Relaxed structures: amorphous Al76Lu16Zr8 oxide

A learned potential made each cell by melting and quenching, and DFT then relaxed it at 0 K.

A cell of the glass, with its volume free (Al30Lu6O60Zr3), relaxed in r2SCAN+rVV10:
99
Lattice="10.2788 0 0 0 10.2788 0 0 0 10.2788" pbc="T T T"
O 9.82 9.875 0.041
O 4.497 8.574 0.065
Al 3.993 6.898 0.201
Al 8.995 8.225 0.213
O 4.833 3.456 0.348
Al 3.316 2.199 0.403
Al 8.572 3.036 0.351
O 7.397 9.376 0.416
Al 1.28 10.084 0.368
O 1.554 1.577 0.457
O 7.361 4.289 0.668
Al 1.296 6.44 0.801
O 4.444 0.958 0.87
Al 0.787 3.284 1.081
O 5.141 5.782 1.198
O 2.626 3.593 1.347
O 0.382 5.034 1.371
Al 4.128 9.632 1.393
O 2.837 6.923 1.578
O 9.544 2.546 1.765
O 8.704 7.416 1.755
O 2.364 9.57 1.837
Al 4.224 4.319 1.861
Lu 7.277 5.851 2.063
Al 7.032 9.819 2.11
O 5.43 9.155 2.482
O 6.927 1.194 2.62
O 0.725 6.929 2.887
O 10.225 9.734 2.95
Al 0.024 5.252 3.147
Al 9.429 8.149 3.232
O 5.232 3.824 3.273
Al 2.57 7.029 3.304
O 0.831 3.674 3.525
Al 1.614 9.654 3.494
Lu 10.007 1.703 3.633
O 3.219 5.317 3.597
O 7.661 8.867 3.567
O 8.63 5.378 3.689
Al 5.755 8.144 3.929
O 6.239 6.388 3.963
O 3.994 7.858 4.03
O 1.857 0.976 4.134
Zr 6.301 2.157 4.14
O 8.238 2.635 4.508
Al 2.06 4.338 4.583
Al 4.898 5.201 4.574
O 1.81 8.276 4.712
O 9.501 7.805 4.979
O 4.59 1.191 5.144
O 0.899 5.56 5.248
Al 7.672 5.609 5.208
Al 2.89 1.63 5.392
O 3.084 3.352 5.509
O 6.249 4.42 5.544
O 9.576 0.351 5.555
O 5.99 8.729 5.586
O 6.981 0.699 5.657
Al 3.409 7.828 5.784
O 4.204 6.165 5.92
Zr 8.043 9.025 5.889
Al 0.63 7.333 6.017
Al 5.343 10.257 6.234
O 0.225 2.906 6.325
Zr 8.613 2.105 6.43
O 8.579 4.542 6.467
O 7.606 6.949 6.48
O 3.753 9.331 6.615
Al 0.174 4.69 6.73
Al 0.453 0.089 6.866
O 2.053 0.891 6.866
O 2.228 7.213 7.044
Al 6.599 4.13 7.259
O 0.309 8.709 7.254
O 7.016 2.462 7.518
O 10.128 6.313 7.52
O 1.633 4.411 7.763
Lu 3.469 5.398 7.779
Al 8.398 6.26 7.948
O 7.836 9.642 7.891
Al 3.298 0.079 8.086
O 5.204 0.132 8.097
O 9.812 1.066 8.058
O 5.099 3.964 8.216
Lu 1.233 2.497 8.393
O 7.287 5.048 8.571
Al 1.339 7.747 8.565
O 3.329 1.79 8.893
Lu 6.208 8.468 8.997
O 5.09 6.436 9.088
O 2.111 9.459 9.136
Al 8.615 0.331 9.23
Lu 5.662 1.956 9.188
O 8.065 7.345 9.293
O 2.459 6.444 9.539
O 10.097 3.368 9.745
Al 5.895 4.869 9.783
O 7.722 1.68 9.913
O 0.377 7.586 10.125

A cell of the glass, with its volume free (Al29Lu7O60Zr3), relaxed in r2SCAN+rVV10:
99
Lattice="10.6373 0 0 0 10.6373 0 0 0 10.6373" pbc="T T T"
O 3.705 3.735 0.005
O 9.911 6.108 0.095
O 8.209 0.799 0.3
O 7.004 4.623 0.426
Lu 9.115 4.097 0.465
Al 1.068 5.865 0.634
Al 0.807 8.792 0.687
O 5.198 9.584 0.671
O 10.479 2.212 0.777
O 7.344 7.357 0.948
O 9.796 9.281 1.014
Al 3.03 0.758 1.423
O 2.823 5.584 1.372
O 2.007 9.906 1.354
O 0.967 7.355 1.649
Al 3.443 3.863 1.827
O 0.477 4.517 1.772
Al 8.391 1.316 1.921
O 2.371 2.318 1.933
Lu 5.415 7.28 2.022
Lu 9.153 7.381 1.969
O 8.108 3.041 2.088
Al 6.568 3.98 2.083
Al 0.691 2.777 2.163
O 4.992 3.226 2.314
Al 5.673 10.282 2.252
O 6.879 0.836 2.784
O 3.939 10.634 2.76
O 8.895 5.483 2.918
Al 2.739 9.271 2.93
O 6.199 5.539 3.016
O 9.698 0.816 3.053
Al 2.504 6.177 3.059
O 3.454 7.692 3.128
O 6.078 8.883 3.231
O 3.3 4.649 3.525
Al 10.424 4.871 3.665
O 0.179 3.087 3.82
Al 10.269 10.008 3.861
O 1.035 6.094 3.995
O 9.248 8.571 4.026
O 1.393 9.555 4.001
O 6.487 3.42 4.242
Al 4.743 3.966 4.299
Al 6.841 1.673 4.407
Zr 7.606 5.17 4.692
Al 10.038 1.883 4.899
O 5.742 0.574 5.171
O 8.347 2.093 5.239
O 9.571 5.151 5.251
Lu 5.522 9.056 5.278
O 10.574 0.262 5.36
O 7.069 7.054 5.409
O 4.147 2.842 5.539
Al 8.341 8.34 5.576
Al 1.627 10.317 5.724
O 4.959 5.155 5.757
O 3.436 9.655 5.817
Lu 0.391 6.814 5.95
O 7.345 9.53 6.338
O 10.473 2.631 6.546
O 2.156 1.157 6.562
Lu 4.343 1.026 6.665
O 7.356 4.551 6.747
O 9.448 7.871 6.761
Al 4.038 4.01 6.931
O 2.37 6.876 6.992
O 1.275 9.15 7.003
O 2.242 4.178 7.089
O 4.887 7.895 7.089
Al 1.445 2.615 7.193
Al 3.16 8.445 7.197
Zr 8.561 2.985 7.278
Zr 5.93 6.195 7.25
O 7.72 1.361 7.827
O 0.038 5.805 7.816
Al 7.265 10.31 7.94
Al 1.74 5.607 8.02
O 4.233 2.613 8.101
O 4.444 5.234 8.338
O 5.53 10.449 8.361
Al 1.229 9.662 8.666
O 7.313 6.456 8.79
Lu 9.392 7.254 8.808
O 3.059 9.447 8.812
O 1.608 2.407 9.009
O 8.328 9.322 8.995
O 9.508 3.161 9.138
O 0.052 0.223 9.388
Al 3.337 2.451 9.552
O 0.637 8.349 9.639
Al 0.041 1.965 9.71
O 2.039 5.723 9.723
Al 4.518 10.101 9.749
Al 3.773 5.414 10.071
Al 9.136 10.191 10.26
O 3.655 0.948 10.427
Al 6.718 6.221 10.404
O 4.994 6.52 10.631

A cell of the glass, with its volume free (Al30Lu6O60Zr3), relaxed in r2SCAN+rVV10:
99
Lattice="10.4139 0 0 0 10.4139 0 0 0 10.4139" pbc="T T T"
O 0.218 2.387 0.434
Al 6.36 3.434 0.448
O 7.825 7.27 0.41
O 0.353 7.431 0.495
O 2.541 1.798 0.639
Al 6.346 6.349 0.57
Zr 2.089 8.611 0.644
Al 6.93 0.547 0.683
Al 3.989 0.909 0.913
O 4.699 3.68 0.932
O 8.66 10.102 1.043
O 7.108 4.859 1.187
O 9.843 4.854 1.17
O 3.043 6.714 1.179
O 0.814 10.182 1.214
O 7.092 2.15 1.426
O 2.094 4.243 1.61
O 3.647 9.685 1.557
Al 1.282 2.584 1.862
O 5.76 7.268 1.917
Zr 1.053 5.969 2.033
Al 8.491 4.944 2.308
Lu 7.713 8.35 2.273
O 6.409 10.114 2.267
Al 9.914 0.077 2.36
O 4.667 1.374 2.554
Al 4.192 7.026 2.587
O 1.489 7.924 2.713
O 10.215 1.724 2.888
Lu 3.907 3.573 2.932
Al 6.387 1.801 3.061
O 8.683 6.524 3.106
Al 4.768 9.953 3.051
O 2.266 2.254 3.276
O 8.451 3.825 3.631
O 4.107 5.644 3.644
O 3.969 8.452 3.71
O 9.31 9.462 3.71
O 0.837 5.319 3.829
O 5.846 3.274 3.92
O 7.754 1.357 4.12
Al 2.256 8.469 4.152
Al 9.305 2.42 4.327
O 6.953 8.211 4.325
O 1.434 10.011 4.584
Al 1.74 1.394 4.656
Al 8.087 6.908 4.731
O 5.355 0.08 4.767
Al 7.142 3.817 5.014
Zr 7.452 9.994 5.143
O 0.39 2.271 5.346
O 7.146 5.585 5.325
Al 1.466 5.507 5.415
O 2.123 7.241 5.447
Al 10.286 9.335 5.556
O 3.216 1.714 5.689
Lu 4.787 5.551 5.686
O 2.821 4.429 5.903
O 8.995 7.93 5.934
O 9.188 0.177 6.143
O 8.414 3.101 6.058
Al 4.359 0.452 6.179
O 5.927 3.867 6.548
O 0.322 5.327 6.684
Al 2.72 2.958 6.943
O 0.947 9.077 6.974
O 3.334 9.668 6.982
O 4.289 7.061 7.075
Al 2.638 7.933 7.071
O 6.911 9.494 7.079
Lu 9.856 1.915 7.295
O 5.33 1.177 7.491
Al 8.037 8.167 7.47
O 1.659 1.727 7.704
Lu 7.976 4.672 7.701
O 7.048 6.764 7.823
Al 5.421 2.911 7.936
Al 1.808 10.34 7.855
O 3.789 3.451 8.272
Al 0.765 5.832 8.275
Al 5.418 7.245 8.42
O 2.008 7.061 8.494
Al 5.977 10.316 8.624
O 9.236 3.315 8.75
O 9.506 5.862 8.926
O 9.047 8.542 8.864
O 10.386 0.494 8.984
O 6.56 3.49 9.123
O 5.409 8.778 9.169
O 7.527 0.432 9.37
O 1.309 4.565 9.377
O 2.264 10.011 9.536
O 5.184 6.039 9.711
Al 9.045 10.089 9.667
Al 9.315 7.19 9.982
Al 10.215 3.904 10.061
Lu 3.349 4.77 10.082
O 5.333 0.833 10.233
Al 1.173 0.965 10.25

A cell of the glass, with its volume free (Al30Lu6O60Zr3), relaxed in r2SCAN+rVV10:
99
Lattice="10.4928 0 0 0 10.4928 0 0 0 10.4928" pbc="T T T"
O 1.175 2.446 0.193
O 2.757 8.052 0.472
O 6.201 4.459 0.704
Al 4.414 7.759 0.749
O 5.47 1.877 0.829
O 9.673 4.767 0.845
O 10.461 7.417 1.108
Al 7.067 9.032 1.188
O 5.293 9.177 1.255
Al 2.388 2.168 1.383
Al 2.965 5.352 1.433
O 3.433 3.637 1.48
O 8.831 2.523 1.563
O 7.191 0.205 1.66
O 3.325 0.659 1.743
Al 5.23 3.427 1.683
Al 1.601 7.75 1.723
O 4.448 6.308 1.79
Al 5.184 0.392 1.869
Al 8.933 4.188 2.295
O 7.61 7.88 2.356
Al 8.379 1.123 2.521
O 1.785 6.102 2.478
O 1.349 1.729 2.788
O 1.28 9.079 2.757
Al 2.075 0.104 2.979
O 7.721 4.99 3.228
Lu 9.552 8.451 3.23
O 9.551 0.109 3.315
Lu 6.184 6.54 3.408
O 5.196 3.26 3.453
O 10.249 4.144 3.501
O 5.345 0.485 3.642
O 7.826 1.772 4.043
Al 0.824 2.839 4.016
O 2.243 3.939 4.167
Al 1.193 5.578 4.174
O 10.216 6.782 4.292
O 4.852 8.26 4.364
O 2.84 0.128 4.542
Al 3.949 4.004 4.496
O 4.586 5.607 4.82
Al 4.463 9.916 4.787
O 2.251 6.769 5.003
Zr 6.154 1.904 5.056
O 8.317 8.999 5.072
Lu 8.879 5.115 5.153
Zr 9.224 0.35 5.399
O 0.02 2.046 5.362
Al 3.84 7.275 5.448
O 7.034 6.456 5.454
O 0.433 9.659 5.589
O 0.553 5.046 5.859
O 4.422 3.176 6.003
O 6.945 3.581 6.03
Al 1.974 10.374 6.149
O 5.162 0.299 6.201
Al 7.823 7.814 6.236
Lu 0.703 7.439 6.285
O 3.048 8.867 6.307
O 7.681 1.242 6.559
Lu 5.677 5.125 6.745
O 9.147 6.79 6.825
O 2.273 1.502 6.86
O 4.698 7.034 7.028
Lu 0.615 3.302 7.135
O 9.029 4.099 7.134
Al 3.495 2.6 7.401
Al 7.905 2.794 7.368
O 6.91 8.535 7.599
O 9.242 9.879 7.724
Al 5.108 0.204 7.941
O 2.5 3.943 7.9
O 1.52 9.784 8.009
O 2.186 6.934 8.1
Al 2.779 8.589 8.085
Al 9.017 5.633 8.217
Al 5.472 7.856 8.323
O 10.14 1.786 8.485
O 4.695 1.863 8.508
O 7.218 5.617 8.505
O 4.353 9.236 8.61
Al 7.801 9.665 8.64
Al 0.095 0.068 8.665
O 4.605 4.999 8.819
Al 2.848 5.408 8.771
O 10.383 4.552 9.038
O 6.506 0.271 9.056
O 7.539 2.773 9.108
O 9.828 6.911 9.278
Al 6.133 1.917 9.685
Al 6.018 5.433 9.798
O 5.518 7.183 9.951
Zr 9.852 2.901 10.22
O 7.972 8.769 10.185
Al 9.708 8.344 10.287
O 10.356 9.94 10.257
O 2.047 5.469 10.392
Al 0.231 5.812 10.404

A cell of the glass, with its volume free (Al30Lu6O62Zr4), relaxed in r2SCAN+rVV10:
102
Lattice="10.6586 0 0 0 10.6586 0 0 0 10.6586" pbc="T T T"
Al 3.464 5.297 0.113
O 3.211 8.882 0.07
Al 3.495 10.603 0.101
O 4.947 6.415 0.244
Al 9.751 3.663 0.316
O 7.716 6.482 0.495
O 5.791 3.983 0.64
Al 9.47 6.189 0.587
O 2.16 0.844 0.684
Al 6.799 2.525 0.786
Lu 9.308 0.799 0.891
Zr 4.954 8.295 1.019
O 8.405 3.105 1.299
O 10.533 4.85 1.315
O 8.434 9.618 1.37
O 4.659 10.552 1.388
O 3.581 4.928 1.903
O 1.065 8.777 1.859
O 5.872 2.134 2.238
Al 4.856 3.7 2.33
O 9.548 7.014 2.302
O 6.429 8.49 2.437
O 0.06 0.554 2.775
O 8.113 1.014 2.76
Al 7.399 9.98 2.782
Al 4.598 0.877 2.878
O 4.006 7.561 2.862
Al 1.47 10.181 2.915
Al 0.167 4.886 3.017
O 3.713 2.491 3.207
Al 3.091 6.062 3.179
O 1.334 6.305 3.202
Al 0.274 7.758 3.214
O 5.972 4.508 3.511
O 3.016 0.026 3.703
Lu 7.715 3.018 3.687
Al 8.649 6.453 3.724
O 9.166 4.772 3.779
O 5.782 10.466 3.837
Al 9.407 0.532 3.946
O 0.981 3.869 4.135
Zr 5.581 8.211 4.305
O 0.859 9.104 4.271
Al 2.578 3.229 4.36
O 8.297 9.831 4.424
O 3.43 4.812 4.515
O 7.202 6.943 4.546
O 9.967 7.113 4.781
O 9.295 1.952 4.92
Al 5.173 5.145 4.917
O 6.586 2.219 5.292
O 4.564 6.819 5.264
Al 2.953 0.384 5.456
O 2.241 2 5.631
Zr 6.668 0.356 5.768
Al 0.927 8.559 5.946
Lu 0.21 5.297 6.01
O 6.18 8.93 6.177
O 4.484 0.597 6.276
O 1.58 7 6.425
Lu 8.349 7.791 6.371
O 2.24 9.754 6.456
O 5.383 4.817 6.567
Al 9.36 1.987 6.692
O 10.419 3.437 6.9
O 10.156 8.916 6.9
O 8.353 0.485 6.955
O 8.964 5.714 7.019
Al 1.254 2.499 7.087
Lu 3.48 6.269 7.056
O 0.168 1.022 7.249
O 2.206 4.276 7.199
O 4.138 8.244 7.938
Al 4.711 1.06 7.951
O 6.229 0.172 8.08
O 8.271 2.708 8.052
Al 5.532 4.258 8.145
Al 2.853 9.446 8.121
Al 10.435 10.185 8.083
O 7.426 8.039 8.233
Al 5.867 8.878 8.161
Al 8.567 4.52 8.275
O 4.705 2.729 8.368
O 2.061 2.131 8.615
Al 3.062 3.621 8.645
Al 7.828 0.964 8.662
O 4.107 5.104 8.906
O 1.247 9.392 8.911
O 3.697 0.106 8.992
O 6.901 4.868 8.984
O 9.189 10.463 9.359
O 9.411 4.86 9.786
O 5.928 8.938 10.041
Lu 8.1 8.55 10.223
O 7.341 1.347 10.328
O 10.052 7.555 10.306
Al 1.704 2.198 10.368
O 2.705 3.664 10.421
O 2.118 6.384 10.48
O 10.648 2.272 10.576
Al 6.418 5.498 10.593
Zr 1.306 8.098 10.596

A cell of the glass, with its volume free (Al30Lu6O60Zr3), relaxed in r2SCAN+rVV10:
99
Lattice="10.3761 0 0 0 10.3761 0 0 0 10.3761" pbc="T T T"
Al 10.085 3.764 0.017
O 9.512 9.937 0.031
Al 4.019 7.303 0.084
Al 9.663 8.074 0.152
O 9.281 2.104 0.422
Al 5.154 0.879 0.8
O 6.928 1.278 0.903
O 6.928 6.115 0.929
Al 7.934 10.008 0.944
Al 1.136 5.763 1.146
Al 6.219 4.522 1.205
O 8.134 8.225 1.223
O 0.219 7.275 1.476
O 10.174 4.574 1.592
O 2.289 9.133 1.633
O 4.055 1.889 1.728
O 4.673 7.326 1.688
O 7.604 3.675 2.016
O 4.653 4.644 2.035
O 5.12 10.038 2.09
Lu 1.994 0.821 2.154
Al 7.547 7.034 2.326
Al 7.676 1.906 2.514
O 1.718 2.941 2.533
Al 3.474 3.381 2.454
O 8.247 0.141 2.641
O 2.257 5.788 2.607
Al 9.036 4.5 2.961
Al 4.02 6.117 3.061
Al 5.004 8.532 3.076
Lu 1.501 7.888 3.165
O 8.47 6.112 3.402
Al 4.846 0.723 3.584
O 6.225 1.881 3.627
O 6.427 7.516 3.574
O 0.621 10.147 3.556
O 9.075 2.23 3.666
Al 9.399 0.414 3.949
O 3.602 7.735 3.86
O 3.131 0.688 3.969
O 3.368 3.454 4.205
Al 1.56 3.53 4.274
O 10.363 4.535 4.307
O 5.443 9.707 4.505
O 4.924 5.463 4.625
O 7.717 4.181 4.69
Al 6.67 2.782 5.07
Zr 6.959 6.133 5.144
O 1.137 7.194 5.199
O 0.664 2.314 5.35
Al 9.336 3.199 5.278
Lu 1.632 0.37 5.534
O 9.351 10.327 5.647
Al 3.994 4.28 5.659
Al 0.54 5.599 5.821
O 2.04 4.539 5.921
O 5.242 2.937 6.006
Al 5.034 9 6.012
O 7.999 2.203 6.091
O 8.54 6.835 6.188
O 3.305 9.203 6.276
O 5.555 7.378 6.455
Al 2.074 7.939 6.516
O 9.847 4.246 6.725
Al 8.58 0.927 7.131
Lu 9.467 8.539 7.103
O 1.096 9.284 7.102
O 2.65 1.499 7.193
O 7.02 5.083 7.267
O 4.296 4.795 7.414
O 0.35 6.497 7.444
O 5.285 10.06 7.392
Lu 1.183 2.992 7.556
Al 4.63 6.492 7.69
O 2.868 6.934 7.727
O 7.878 9.783 7.704
O 10.061 1.348 7.979
Lu 5.878 3.464 8.007
Zr 8.832 5.51 8.05
Zr 3.411 0.012 8.245
Al 6.467 0.023 8.639
O 7.276 1.656 8.575
Al 1.483 6.53 8.891
O 8.508 7.295 9.21
O 5.351 6.891 9.299
O 8.549 4.02 9.403
O 4.835 0.887 9.464
O 0.737 8.085 9.465
O 3.456 8.777 9.614
Al 0.065 1.125 9.723
O 0.992 2.798 9.656
O 0.404 5.342 9.694
O 1.718 0.381 9.936
Al 7.665 2.562 10.095
Al 6.912 7.51 10.076
O 6.646 9.336 10.077
O 6.088 3.519 10.171
O 2.563 6.307 10.367
Al 1.884 9.073 10.35
